Relaxed structures from a DFT study of these cases:
- a Si vacancy with added 2 H near the interface of HfO2/SiO2 on Si0.75Ge0.25(001) strained to Si
- a Si vacancy near the interface of HfO2/SiO2 on Si0.75Ge0.25(001) strained to Si

They can include metastable forms and reference structures, such as a clean host or a free molecule. Learned potentials proposed many of the starting structures, and made any amorphous part.

A periodic cell (Ge22H6Hf33O130Si99, charge -1, net moment 1 μB), relaxed in r2SCAN:
290
Lattice="10.8885 0 0 0 10.8885 0 1.0626 -0.3853 38.1647" pbc="T T T"
O 2.82 2.77 0.063
O 8.288 8.138 0.111
Si 4.027 3.864 0.23
Si 9.456 9.271 0.208
Si 1.576 1.751 0.335
Si 1.977 7.059 0.306
Si 4.045 9.39 0.289
Si 7.185 6.984 0.407
Si 7.481 1.801 0.499
Si 9.118 3.571 0.494
Ge 2.803 0.059 1.55
Si 0.218 8.138 1.507
Si 8.491 0.049 1.644
Si 5.65 2.774 1.61
Si 3.046 5.505 1.647
Ge 5.566 8.182 1.635
Ge 8.279 5.393 1.739
Ge 10.934 2.755 1.77
Si 4.266 1.384 2.945
Ge 1.532 4.212 3.008
Si 9.781 6.794 2.972
Si 1.491 9.525 2.977
Ge 6.995 9.614 2.981
Si 6.886 4.092 3.136
Si 4.31 6.808 3.116
Si 9.741 1.295 3.182
Si 5.588 0.054 4.376
Ge 2.9 2.734 4.373
Si 8.313 2.714 4.43
Si 0.172 5.509 4.442
Si 2.883 8.203 4.373
Ge 8.375 8.159 4.365
Si 0.228 -0.046 4.482
Si 5.621 5.47 4.52
Si 1.549 1.369 5.822
Si 6.95 1.37 5.77
Si 4.23 4.104 5.797
Si 9.695 4.099 5.781
Si 7.008 6.825 5.834
Si 1.535 6.859 5.762
Si 9.71 9.524 5.794
Si 4.253 9.567 5.76
Si 5.628 8.222 7.145
Si 2.937 0.046 7.178
Ge 8.328 0.008 7.166
Ge 5.585 2.721 7.162
Si 11.031 2.725 7.168
Ge 2.869 5.482 7.165
Si 8.377 5.466 7.188
Ge 11.04 8.151 7.187
Si 1.48 4.101 8.532
Si 4.276 6.866 8.509
Si 4.274 1.361 8.602
Si 9.672 1.389 8.582
Ge 6.982 4.106 8.572
Si 9.689 6.801 8.614
Si 6.969 9.536 8.578
Ge 1.532 9.579 8.56
Si 11.007 0.017 9.94
Si 2.887 2.791 9.864
Si 5.61 5.539 9.879
Si 5.674 0.026 9.972
Si 11.042 5.427 9.963
Ge 2.918 8.171 9.967
Si 8.334 8.193 9.965
Ge 8.224 2.635 10.062
Si 1.554 1.385 11.161
Si 4.21 4.23 11.202
Si 9.652 4.077 11.296
Si 1.506 6.802 11.336
Si 6.959 6.829 11.304
Si 4.333 9.552 11.294
Si 9.662 9.559 11.386
Si 6.798 1.335 11.576
H 5.108 3.344 11.982
Ge 2.989 0.13 12.557
Ge 11.056 2.664 12.56
Si 2.954 5.544 12.694
Ge 8.311 5.456 12.706
Si 11.063 8.177 12.708
Si 8.295 -0.004 12.833
Ge 5.674 8.203 12.762
H 6.185 3.155 13.717
Si 4.529 1.336 13.946
Ge 1.63 4.021 13.892
Si 1.657 9.568 13.868
Si 9.787 1.311 14.087
Si 9.743 6.801 14.1
Si 4.245 6.884 14.182
Si 7.094 4.17 14.328
Ge 7.037 9.524 14.386
Si 2.8 2.415 15.163
Si 11.005 5.191 15.244
Si 0.599 0.167 15.295
Si 3.266 8.733 15.348
Si 8.816 2.98 15.392
Si 5.012 10.411 15.383
Si 5.863 5.797 15.501
Si 8.266 7.841 15.643
O 1.668 1.34 15.697
O 9.964 4.063 15.901
O 7.024 6.842 15.989
H 0.878 5.867 16.32
O 3.15 3.236 16.547
O 8.271 2.17 16.716
O 11.239 10.27 16.734
H 5.248 -0.077 16.805
O 2.485 8.614 16.833
O 5.104 5.437 16.908
O 8.949 8.075 17.135
Si 1.308 9.352 17.683
O 6.533 3.574 18.034
Si 2.646 3.33 18.074
Si 7.905 2.723 18.182
O 1.123 3.942 18.221
O 10.093 5.899 18.174
Si 5.337 4.639 18.274
Si 9.829 7.488 18.362
O 11.248 8.255 18.413
O 2.717 1.861 18.727
O 9.267 3.466 18.711
O 3.864 4.161 18.792
Si 10.566 4.471 18.796
O 2.002 10.225 18.868
O 7.459 1.533 19.164
O 5.954 5.554 19.47
Si 2.1 0.732 19.675
O 9.035 7.71 19.801
O 0.6 1.262 20.052
O 6.693 10.072 20.152
Si 7.557 0.549 20.422
O 10.793 4.719 20.379
O 9.152 0.252 20.602
O 2.957 0.567 21.04
Si 6.401 5.169 20.972
Si 10.42 1.023 21.209
O 7.853 4.53 21.259
Si 9.219 7.972 21.388
Hf 6.021 8.786 21.46
O 5.306 4.134 21.616
O 6.39 6.642 21.681
O 7.106 1.198 21.826
O 3.274 5.745 21.829
O 10.375 8.947 21.765
Hf 9.756 4.457 21.962
O 10.055 2.405 22.062
O 4.17 8.22 22.061
O 7.871 8.545 22.212
O 2.862 3.132 22.336
O 9.354 6.567 22.254
O 1.568 7.685 22.313
Si 3.905 4.35 22.357
O 11.074 0.272 22.495
Si 3.031 7.171 22.533
O 5.424 10.254 22.738
Hf 3.159 1.022 22.943
O 11.307 4.8 23.309
Hf 0.711 9.224 23.286
Hf 7.597 6.61 23.486
O 2.605 9.943 23.454
Hf 6.595 0.832 23.7
O 4.917 1.938 23.745
O 1.606 1.801 23.903
O 3.854 4.584 24.017
O 6.482 4.988 23.989
Hf 10.449 1.529 24.108
O 8.874 4.848 24.119
O 8.424 1.966 24.176
O 3.358 7.189 24.211
O 5.896 7.593 24.212
Hf 1.86 3.814 24.336
Hf 4.458 9.172 24.281
O 11.474 7.816 24.821
Hf 10.439 6.02 24.889
O 8.736 7.436 24.948
O 10.644 10.591 24.892
Hf 5.053 5.907 25.149
O 6.231 10.129 25.059
O 3.728 0.324 25.226
Hf 7.521 3.592 25.173
O 11.01 3.057 25.42
O 1.388 5.467 25.629
O 6.592 1.654 25.712
Hf 4.553 2.183 25.879
O 2.729 2.997 26.065
O 5.601 3.995 26.099
Hf 2.166 7.303 26.169
O 3.725 8.757 26.188
O 6.706 6.259 26.492
O 3.768 6.007 26.671
O 8.612 9.754 26.684
O 9.798 5.982 26.767
Hf 6.829 -0.258 26.92
Hf 8.306 7.569 26.941
Hf 10.531 10.407 26.945
O 1.464 0.76 27.009
O 1.289 9.105 27.028
O 8.006 3.743 27.07
Hf 3.031 10.459 27.061
O 9.931 1.437 27.197
Hf 0.946 2.699 27.315
O 4.7 0.878 27.516
O 6.498 8.805 27.72
Hf 6.516 4.898 28.053
O 1.952 6.89 28.231
O 9.98 7.93 28.18
O 7.273 1.118 28.357
O 10.398 3.899 28.361
Hf 8.884 2.481 28.539
O 2.244 3.776 28.479
O 4.908 3.657 28.619
Hf 3.385 5.455 28.654
O 8.031 6.155 28.709
Hf 9.962 5.839 28.909
O 5.229 6.374 29.01
O 2.777 9.706 29.028
O 10.625 10.319 29.031
Hf 0.839 8.496 29.137
Hf 5.601 1.865 29.365
O 0.925 1.851 29.505
Hf 5.763 8.314 29.547
O 7.302 3.452 29.563
O 5.413 10.475 29.825
O 3.728 1.495 30.052
O 11.074 6.921 30.272
O 9.282 1.867 30.434
Hf 2.355 2.955 30.359
O 2.903 5.098 30.539
O 7.379 8.188 30.523
Hf 10.9 0.474 30.743
Hf 3.608 10.351 30.681
O 9.536 4.654 30.89
O 4.401 8.457 31.047
O 0.917 9.346 31.046
O 5.846 2.494 31.396
Hf 7.927 3.23 31.555
O 1.944 0.841 31.756
O 1.049 3.672 31.809
Si 10.57 4.489 32.111
Si 7.706 8.385 32.093
O 3.495 3.364 32.227
O 7.065 4.916 32.22
Hf 11.16 7.855 32.304
O 9.876 0.076 32.432
O 2.386 7.198 32.416
O 9.167 7.822 32.353
O 7.459 9.933 32.464
Hf 2.507 5.169 32.619
Si 4.827 2.587 32.672
O 7.799 1.686 32.776
O 11.228 5.798 32.779
O 6.493 7.574 32.907
O 3.205 9.822 32.858
O 4.257 1.099 33.033
Si 8.402 0.228 33.078
Si 2.742 0.461 33.147
O 4.715 5.928 33.09
Hf 4.045 7.936 33.122
O 9.741 3.573 33.205
Si 6.365 5.921 33.24
O 5.431 3.308 34.003
O 11.18 8.713 34.088
O 1.911 0.767 34.458
O 2.432 5.176 34.577
O 8.249 0.049 34.699
O 7.172 5.82 34.651
Si 9.962 3.42 34.873
O 3.404 7.586 34.971
O 11.491 2.871 35.196
O 8.767 2.491 35.399
O 9.622 4.901 35.407
O 9.242 7.454 35.383
O 3.471 2.528 35.465
Si 5.098 2.785 35.534
Si 10.739 8.126 35.522
Si 1.939 1.949 35.584
Si 8.472 6.046 35.615
Si 2.424 6.426 35.604
Si 7.788 1.223 35.713
O 6.175 1.549 35.655
O 11.802 6.957 35.861
O 5.428 3.78 36.78
O 10.799 9.195 36.769
O 1.838 1.26 37.041
O 2.823 5.854 37.071
O 7.854 5.971 37.11
O 8.11 0.761 37.212
H 5.755 9.577 37.242
H 10.67 3.608 37.331
O 3.993 7.907 37.969

A periodic cell (Ge22H6Hf33O130Si99), relaxed in r2SCAN:
290
Lattice="10.8885 0 0 0 10.8885 0 1.0626 -0.3853 38.1647" pbc="T T T"
O 2.776 2.77 0.087
O 8.242 8.142 0.133
Si 3.988 3.86 0.233
Si 9.417 9.267 0.209
Si 1.532 1.748 0.331
Si 1.932 7.05 0.303
Si 3.997 9.389 0.293
Si 7.144 6.979 0.403
Si 7.435 1.796 0.5
Si 9.071 3.568 0.501
Si 0.171 8.127 1.511
Si 8.445 0.043 1.646
Ge 2.753 0.056 1.553
Si 5.601 2.768 1.618
Si 3 5.499 1.65
Ge 5.517 8.171 1.632
Ge 8.228 5.388 1.745
Ge 10.886 2.745 1.769
Si 4.206 1.381 2.952
Ge 1.479 4.207 3.006
Si 9.727 6.789 2.977
Si 1.44 9.521 2.977
Ge 6.941 9.607 2.977
Si 6.835 4.089 3.142
Si 4.261 6.803 3.118
Si 9.691 1.291 3.185
Si 5.533 0.048 4.371
Ge 2.829 2.725 4.383
Si 8.262 2.709 4.433
Si 11.004 5.499 4.443
Si 2.832 8.198 4.371
Ge 8.315 8.153 4.368
Si 5.565 5.464 4.526
Si 0.173 10.835 4.484
Si 1.468 1.365 5.843
Si 6.895 1.362 5.765
Si 4.174 4.087 5.793
Si 9.637 4.093 5.788
Si 6.951 6.82 5.845
Si 1.482 6.85 5.752
Si 9.653 9.517 5.793
Si 4.196 9.567 5.756
Ge 2.809 5.463 7.15
Si 5.566 8.226 7.148
Si 2.878 0.042 7.176
Ge 8.265 0.001 7.166
Ge 5.535 2.709 7.161
Si 10.935 2.715 7.206
Si 8.321 5.455 7.198
Ge 10.983 8.138 7.177
Si 1.421 4.092 8.527
Si 4.212 6.854 8.481
Ge 1.463 9.577 8.544
Si 4.22 1.354 8.599
Si 9.544 1.378 8.637
Ge 6.918 4.095 8.585
Si 9.64 6.792 8.612
Si 6.927 9.528 8.586
Si 10.94 0.013 9.931
Si 2.841 2.791 9.852
Si 5.559 5.557 9.861
Ge 2.834 8.132 9.927
Si 5.589 -0.01 9.979
Si 10.978 5.403 9.958
Si 8.292 8.182 9.968
Ge 8.074 2.634 10.169
Si 1.502 1.379 11.127
Si 4.168 4.244 11.174
Si 9.598 4.059 11.315
Si 1.447 6.779 11.319
Si 6.929 6.809 11.303
Si 4.273 9.468 11.252
Si 9.62 9.554 11.378
Si 6.634 1.206 11.728
H 5.103 3.389 11.95
Ge 2.925 0.065 12.467
Ge 11.038 2.656 12.552
Ge 8.286 5.452 12.723
Si 2.936 5.565 12.68
Si 11.023 8.16 12.696
Ge 5.658 8.191 12.755
Si 8.299 -0.029 12.892
Si 4.582 1.237 13.732
H 6.212 3.163 13.712
Si 1.649 9.522 13.844
Ge 1.616 4.034 13.857
Si 9.819 1.312 14.109
Si 9.738 6.781 14.107
Si 4.25 6.874 14.184
Si 7.104 4.157 14.366
Ge 7.065 9.468 14.396
Si 2.89 2.47 15.063
Si 0.677 0.167 15.264
Si 11.017 5.183 15.252
Si 3.285 8.738 15.328
Si 5.046 10.406 15.304
Si 8.835 2.961 15.419
O 1.877 1.26 15.509
Si 5.855 5.78 15.521
Si 8.278 7.801 15.668
O 9.977 4.058 15.9
O 7.031 6.808 15.999
H 0.911 5.868 16.304
O 3.199 3.211 16.49
H 5.207 0.079 16.678
O 8.301 2.141 16.731
O 11.338 10.349 16.737
O 2.532 8.648 16.816
O 5.086 5.437 16.916
O 8.967 8.057 17.138
Si 1.358 9.375 17.69
Si 2.676 3.295 18.03
O 6.576 3.595 17.978
Si 7.931 2.727 18.193
O 1.159 3.927 18.172
O 10.151 5.897 18.159
Si 5.36 4.624 18.276
Si 9.868 7.481 18.364
O 11.276 8.268 18.358
O 2.718 1.813 18.646
O 9.302 3.47 18.689
O 3.895 4.102 18.764
Si 10.611 4.463 18.791
O 2.043 10.201 18.901
O 7.452 1.563 19.184
O 5.965 5.535 19.468
Si 2.134 0.732 19.68
O 9.079 7.707 19.792
O 0.636 1.268 20.046
O 6.715 10.081 20.148
Si 7.579 0.556 20.429
O 10.839 4.703 20.368
O 9.181 0.273 20.566
O 3.007 0.604 21.028
Si 6.426 5.171 20.977
Si 10.445 1.033 21.201
O 7.882 4.531 21.235
Si 9.248 7.979 21.384
Hf 6.041 8.801 21.471
O 5.33 4.138 21.62
O 6.42 6.651 21.666
O 10.406 8.957 21.744
O 7.144 1.193 21.838
O 3.302 5.752 21.821
O 10.075 2.415 22.049
Hf 9.784 4.465 21.96
O 4.188 8.228 22.035
O 9.378 6.572 22.241
O 7.901 8.555 22.202
O 2.885 3.141 22.336
O 1.589 7.691 22.303
Si 3.928 4.359 22.361
O 11.088 0.278 22.487
Si 3.054 7.181 22.524
O 5.439 10.268 22.741
Hf 3.186 1.036 22.95
O 11.329 4.808 23.302
Hf 0.733 9.229 23.28
O 2.624 9.954 23.438
Hf 7.619 6.623 23.483
Hf 6.615 0.839 23.715
O 4.939 1.951 23.749
O 1.623 1.809 23.895
O 3.871 4.597 24.017
O 6.503 5.004 23.982
Hf 10.467 1.536 24.106
O 8.894 4.854 24.103
O 8.443 1.976 24.176
O 3.38 7.205 24.201
O 5.916 7.609 24.193
Hf 1.879 3.822 24.337
Hf 4.472 9.187 24.284
O 11.492 7.821 24.812
Hf 10.456 6.025 24.889
O 8.755 7.443 24.944
O 10.662 10.598 24.885
Hf 5.071 5.923 25.145
O 6.243 10.137 25.064
O 3.741 0.334 25.219
Hf 7.538 3.602 25.171
O 11.025 3.066 25.414
O 1.405 5.474 25.626
O 6.611 1.664 25.716
Hf 4.57 2.195 25.887
O 2.744 3.003 26.062
O 5.618 4.007 26.089
Hf 2.181 7.31 26.169
O 3.738 8.767 26.186
O 6.719 6.27 26.486
O 3.784 6.018 26.666
O 8.625 9.759 26.682
O 9.811 5.986 26.764
Hf 6.843 -0.255 26.928
Hf 8.319 7.576 26.941
Hf 10.543 10.415 26.942
O 1.474 0.768 27.005
O 1.299 9.111 27.025
O 8.018 3.751 27.068
Hf 3.04 10.467 27.061
O 9.94 1.446 27.193
Hf 0.952 2.705 27.313
O 4.71 0.881 27.515
O 6.512 8.808 27.723
Hf 6.524 4.905 28.048
O 1.962 6.894 28.228
O 9.99 7.932 28.18
O 7.282 1.122 28.361
O 10.406 3.904 28.362
Hf 8.892 2.487 28.54
O 2.252 3.777 28.477
O 4.916 3.656 28.602
Hf 3.392 5.457 28.649
O 8.039 6.161 28.704
Hf 9.969 5.844 28.909
O 5.235 6.375 29.008
O 2.782 9.713 29.026
O 10.632 10.323 29.026
Hf 0.846 8.501 29.136
Hf 5.605 1.871 29.364
O 0.925 1.855 29.502
Hf 5.765 8.316 29.547
O 7.304 3.457 29.561
O 5.417 10.477 29.823
O 3.732 1.501 30.052
O 11.079 6.926 30.274
O 9.283 1.873 30.436
Hf 2.354 2.957 30.358
O 2.907 5.102 30.535
O 7.379 8.186 30.525
Hf 10.899 0.477 30.741
Hf 3.614 10.356 30.679
O 9.532 4.66 30.89
O 4.403 8.461 31.05
O 0.914 9.351 31.046
O 5.844 2.5 31.398
Hf 7.925 3.234 31.552
O 1.943 0.849 31.753
O 1.046 3.681 31.807
Si 10.567 4.496 32.111
Si 7.702 8.388 32.095
O 3.489 3.369 32.227
O 7.059 4.917 32.222
Hf 11.153 7.861 32.3
O 9.873 0.078 32.432
O 2.38 7.205 32.417
O 9.161 7.824 32.36
O 7.455 9.936 32.465
Hf 2.503 5.175 32.611
Si 4.822 2.593 32.671
O 7.797 1.691 32.779
O 11.223 5.804 32.781
O 6.487 7.577 32.91
O 3.202 9.828 32.859
O 4.252 1.107 33.041
Si 8.399 0.231 33.075
Si 2.737 0.467 33.144
O 4.705 5.932 33.087
Hf 4.04 7.942 33.12
O 9.736 3.579 33.206
Si 6.355 5.924 33.236
O 5.416 3.316 34.008
O 11.169 8.714 34.093
O 1.899 0.771 34.454
O 2.42 5.175 34.574
O 8.241 0.051 34.699
O 7.156 5.818 34.653
Si 9.948 3.422 34.87
O 3.397 7.585 34.976
O 11.475 2.875 35.206
O 8.754 2.494 35.406
O 9.608 4.9 35.415
O 9.227 7.452 35.395
O 3.454 2.526 35.48
Si 5.08 2.785 35.531
Si 10.725 8.123 35.52
Si 1.92 1.949 35.579
Si 8.456 6.044 35.612
Si 2.411 6.426 35.597
Si 7.773 1.226 35.705
O 6.16 1.552 35.657
O 11.792 6.96 35.872
O 5.4 3.771 36.793
O 10.771 9.188 36.779
O 1.807 1.257 37.039
O 2.801 5.846 37.07
O 7.83 5.964 37.109
O 8.081 0.762 37.213
H 10.627 3.611 37.343
H 5.709 9.579 37.25
O 3.938 7.911 37.986

A periodic cell (Ge22H6Hf33O130Si99, charge -1, net moment 2 μB), relaxed in r2SCAN:
290
Lattice="10.8885 0 0 0 10.8885 0 1.0626 -0.3853 38.1647" pbc="T T T"
O 2.829 2.772 0.057
O 8.298 8.137 0.106
Si 4.035 3.868 0.223
Si 9.463 9.273 0.203
Si 1.586 1.752 0.329
Si 1.988 7.064 0.299
Si 4.059 9.391 0.281
Si 7.194 6.984 0.404
Si 7.492 1.805 0.493
Si 9.13 3.57 0.491
Ge 2.816 0.06 1.54
Si 0.231 8.141 1.495
Si 8.505 0.054 1.633
Si 5.662 2.779 1.596
Si 3.059 5.511 1.636
Ge 5.577 8.184 1.629
Ge 8.29 5.392 1.732
Ge 0.058 2.756 1.764
Si 4.284 1.385 2.93
Ge 1.546 4.216 2.995
Si 9.796 6.794 2.957
Si 1.504 9.525 2.965
Ge 7.01 9.618 2.969
Si 6.894 4.091 3.125
Si 4.322 6.81 3.108
Si 9.755 1.294 3.172
Ge 8.393 8.161 4.344
Si 5.602 0.054 4.362
Ge 2.921 2.738 4.351
Si 8.326 2.713 4.406
Si 0.187 5.513 4.427
Si 2.895 8.204 4.355
Si 0.246 -0.045 4.461
Si 5.634 5.475 4.501
Si 6.968 1.372 5.749
Si 1.55 6.862 5.747
Si 4.266 9.562 5.743
Si 1.574 1.369 5.792
Si 4.245 4.11 5.778
Si 9.709 4.098 5.756
Si 7.026 6.827 5.809
Si 9.73 9.523 5.772
Ge 8.347 0.007 7.14
Ge 5.599 2.72 7.135
Si 11.064 2.731 7.126
Ge 2.887 5.488 7.149
Si 5.642 8.209 7.121
Si 2.95 0.045 7.152
Si 8.398 5.476 7.157
Ge 11.055 8.153 7.17
Si 9.727 1.378 8.53
Si 1.493 4.108 8.508
Ge 6.993 4.121 8.527
Si 4.298 6.86 8.504
Si 6.987 9.526 8.543
Ge 1.552 9.578 8.543
Si 4.278 1.367 8.569
Si 9.704 6.804 8.596
Si 2.892 2.79 9.838
Si 5.674 0.015 9.917
Si 11.031 0.015 9.93
Si 11.068 5.443 9.943
Si 5.625 5.521 9.877
Si 8.343 8.19 9.946
Ge 8.318 2.683 9.965
Ge 2.945 8.182 9.956
Si 1.572 1.392 11.154
Si 4.227 4.194 11.194
Si 9.684 4.096 11.283
Si 1.536 6.807 11.322
Si 6.97 6.825 11.29
Si 4.357 9.566 11.291
Si 6.968 1.3 11.379
Si 9.677 9.552 11.366
H 5.095 3.266 11.972
Ge 3.019 0.153 12.559
Ge 11.059 2.66 12.551
Si 2.969 5.526 12.68
Ge 8.315 5.451 12.698
Si 11.083 8.179 12.702
Si 8.303 -0.009 12.819
Ge 5.676 8.192 12.753
H 6.182 3.116 13.694
Ge 1.611 4.035 13.884
Si 1.667 9.591 13.866
Si 4.429 1.324 14.102
Si 9.774 1.316 14.072
Si 9.743 6.81 14.089
Si 4.239 6.877 14.172
Si 7.08 4.149 14.306
Ge 7.021 9.523 14.37
Si 2.711 2.444 15.22
Si 10.988 5.2 15.243
Si 0.567 0.168 15.296
Si 8.802 2.978 15.389
Si 3.25 8.719 15.355
Si 5.012 10.374 15.44
Si 5.852 5.782 15.489
Si 8.259 7.841 15.631
O 1.569 1.382 15.747
O 9.947 4.066 15.885
O 7.027 6.822 15.952
H 0.865 5.861 16.325
O 3.088 3.28 16.576
O 8.259 2.172 16.713
O 11.205 10.238 16.711
O 2.457 8.597 16.83
H 5.284 -0.161 16.866
O 5.101 5.434 16.901
O 8.926 8.076 17.128
Si 1.282 9.345 17.68
O 6.509 3.565 18.024
Si 2.616 3.355 18.114
Si 7.885 2.721 18.183
O 10.06 5.904 18.169
O 1.096 3.962 18.255
Si 5.326 4.643 18.277
Si 9.799 7.493 18.365
O 11.222 8.256 18.416
O 2.699 1.88 18.748
O 9.242 3.472 18.71
O 3.851 4.183 18.804
Si 10.531 4.486 18.816
O 1.983 10.242 18.84
O 7.439 1.526 19.157
O 5.956 5.555 19.464
Si 2.08 0.734 19.679
O 9.005 7.717 19.799
O 0.577 1.254 20.05
O 6.671 10.069 20.147
Si 7.536 0.544 20.419
O 10.754 4.744 20.393
O 9.132 0.249 20.595
O 2.934 0.555 21.04
Si 6.388 5.171 20.975
Si 10.398 1.02 21.211
O 7.834 4.521 21.259
Si 9.198 7.975 21.389
Hf 6.001 8.788 21.465
O 5.287 4.138 21.608
O 6.379 6.645 21.679
O 7.088 1.197 21.82
O 3.254 5.741 21.828
O 10.363 8.941 21.754
Hf 9.729 4.454 21.982
O 4.15 8.216 22.047
O 10.038 2.405 22.057
O 7.855 8.554 22.215
O 2.849 3.126 22.33
O 9.328 6.568 22.251
O 1.55 7.682 22.312
Si 3.889 4.348 22.356
O 11.045 0.267 22.497
Si 3.014 7.17 22.531
O 5.402 10.256 22.737
Hf 3.148 1.018 22.948
O 11.292 4.799 23.312
Hf 0.693 9.22 23.285
O 2.585 9.939 23.45
Hf 7.58 6.618 23.493
Hf 6.583 0.831 23.701
O 4.908 1.94 23.74
O 1.589 1.797 23.897
O 3.839 4.581 24.015
O 6.467 4.991 23.984
Hf 10.434 1.525 24.114
O 8.858 4.85 24.117
O 8.41 1.968 24.17
O 3.344 7.19 24.207
O 5.878 7.597 24.208
Hf 1.844 3.81 24.337
Hf 4.439 9.177 24.285
O 11.46 7.814 24.82
Hf 10.426 6.019 24.893
O 8.725 7.44 24.949
O 10.632 10.587 24.893
Hf 5.037 5.908 25.147
O 6.214 10.129 25.058
O 3.713 0.321 25.216
Hf 7.501 3.591 25.172
O 10.996 3.056 25.419
O 1.375 5.466 25.629
O 6.579 1.656 25.708
Hf 4.535 2.183 25.871
O 2.711 2.996 26.066
O 5.585 3.996 26.097
Hf 2.152 7.302 26.171
O 3.711 8.755 26.19
O 6.694 6.258 26.485
O 3.755 6.008 26.669
O 8.595 9.757 26.684
O 9.787 5.982 26.769
Hf 6.806 -0.259 26.921
Hf 8.292 7.574 26.943
Hf 10.515 10.404 26.948
O 1.45 0.759 27.009
O 1.275 9.104 27.028
O 7.993 3.744 27.065
Hf 3.017 10.46 27.06
O 9.919 1.437 27.194
Hf 0.933 2.698 27.317
O 4.693 0.876 27.51
O 6.491 8.797 27.718
Hf 6.504 4.9 28.051
O 1.94 6.889 28.231
O 9.967 7.933 28.178
O 7.263 1.118 28.354
O 10.385 3.899 28.36
Hf 8.871 2.481 28.536
O 2.232 3.777 28.479
O 4.894 3.665 28.623
Hf 3.375 5.454 28.654
O 8.018 6.157 28.707
Hf 9.95 5.84 28.908
O 5.218 6.376 29.008
O 2.763 9.707 29.026
O 10.613 10.32 29.032
Hf 0.827 8.497 29.136
Hf 5.589 1.868 29.357
O 0.916 1.852 29.504
Hf 5.756 8.313 29.546
O 7.292 3.455 29.559
O 5.404 10.471 29.817
O 3.719 1.493 30.047
O 11.061 6.921 30.27
O 9.272 1.868 30.431
Hf 2.347 2.954 30.358
O 2.893 5.099 30.539
O 7.373 8.188 30.523
Hf 10.89 0.475 30.742
Hf 3.601 10.349 30.677
O 9.528 4.653 30.889
O 4.392 8.456 31.044
O 0.907 9.346 31.045
O 5.839 2.493 31.391
Hf 7.918 3.229 31.551
O 1.938 0.841 31.753
O 1.041 3.67 31.808
Si 10.563 4.487 32.11
Si 7.699 8.387 32.093
O 3.489 3.363 32.225
O 7.059 4.916 32.219
Hf 11.153 7.853 32.302
O 9.868 0.079 32.432
O 2.379 7.196 32.414
O 9.159 7.823 32.355
O 7.452 9.934 32.464
Hf 2.499 5.167 32.618
Si 4.821 2.586 32.668
O 7.79 1.687 32.776
O 11.221 5.796 32.777
O 6.486 7.575 32.907
O 3.199 9.822 32.854
O 4.252 1.098 33.029
Si 8.394 0.23 33.077
Si 2.737 0.46 33.144
O 4.709 5.927 33.089
Hf 4.039 7.935 33.118
O 9.735 3.571 33.205
Si 6.359 5.921 33.239
O 5.429 3.306 33.997
O 11.178 8.713 34.085
O 1.909 0.767 34.456
O 2.427 5.176 34.576
O 7.169 5.82 34.65
O 8.244 0.049 34.698
Si 9.959 3.419 34.872
O 3.399 7.588 34.968
O 11.489 2.87 35.195
O 8.765 2.49 35.4
O 9.62 4.9 35.406
O 9.24 7.454 35.381
O 3.469 2.53 35.461
Si 5.097 2.786 35.529
Si 10.738 8.126 35.518
Si 1.938 1.949 35.581
Si 8.471 6.046 35.613
Si 2.421 6.427 35.601
Si 7.785 1.222 35.713
O 6.173 1.549 35.655
O 11.799 6.956 35.861
O 5.43 3.785 36.772
O 10.802 9.198 36.763
O 1.843 1.26 37.039
O 2.825 5.857 37.067
O 7.855 5.972 37.109
O 8.11 0.758 37.212
H 5.772 9.577 37.236
H 10.685 3.617 37.333
O 4.007 7.909 37.96
